Relaxed crystal structures

TaWC2 (R-3m), relaxed in PBE:
{"group": "R-3m", "cell": {"a": 3.132, "c": 15.3}, "sites": [["Ta", "3a", 0, 0, 0], ["W", "3b", 0, 0, 0.5], ["C", "6c", 0, 0, 0.2489]]}

WC (Fm-3m), relaxed in PBE:
{"group": "Fm-3m", "cell": {"a": 4.38}, "sites": [["W", "4a", 0, 0, 0], ["C", "4b", 0.5, 0.5, 0.5]]}

TaWC (P3m1), relaxed in PBE:
{"group": "P3m1", "cell": {"a": 3.1, "c": 4.78}, "sites": [["C", "1a", 0, 0, 0], ["Ta", "1b", "1/3", "2/3", 0.2605], ["W", "1c", "2/3", "1/3", 0.7568]]}

WOs3 (P63/mmc), relaxed in PBE:
{"group": "P6_3/mmc", "cell": {"a": 5.548, "c": 4.414}, "sites": [["W", "2c", "1/3", "2/3", 0.25], ["Os", "6h", 0.8337, 0.6674, 0.25]]}

Ta2WOs (Fm-3m), relaxed in PBE:
{"group": "Fm-3m", "cell": {"a": 6.422}, "sites": [["Os", "4a", 0, 0, 0], ["W", "4b", 0.5, 0.5, 0.5], ["Ta", "8c", 0.25, 0.25, 0.25]]}

Ta2WOs (P42/mmc), relaxed in PBE:
{"group": "P4_2/mmc", "cell": {"a": 5.115, "c": 5.111}, "sites": [["Os", "2c", 0, 0.5, 0], ["W", "2e", 0, 0, 0.25], ["Ta", "4k", 0.2493, 0.5, 0.5]]}

Ta2WC (P63/mmc), relaxed in PBE:
{"group": "P6_3/mmc", "cell": {"a": 3.038, "c": 14.675}, "sites": [["C", "2a", 0, 0, 0], ["W", "2d", "1/3", "2/3", 0.75], ["Ta", "4f", "1/3", "2/3", 0.0876]]}

Ta2WC (P-3m1), relaxed in PBE:
{"group": "P-3m1", "cell": {"a": 3.02, "c": 7.423}, "sites": [["C", "1a", 0, 0, 0], ["W", "1b", 0, 0, 0.5], ["Ta", "2d", "1/3", "2/3", 0.1726]]}

TaWC (P4/mmm), relaxed in PBE:
{"group": "P4/mmm", "cell": {"a": 3.162, "c": 11.674}, "sites": [["Ta", "1a", 0, 0, 0], ["C", "1c", 0.5, 0.5, 0], ["Ta", "2h", 0.5, 0.5, 0.1973], ["C", "2g", 0, 0, 0.1863], ["W", "2g", 0, 0, 0.3672], ["W", "1d", 0.5, 0.5, 0.5]]}
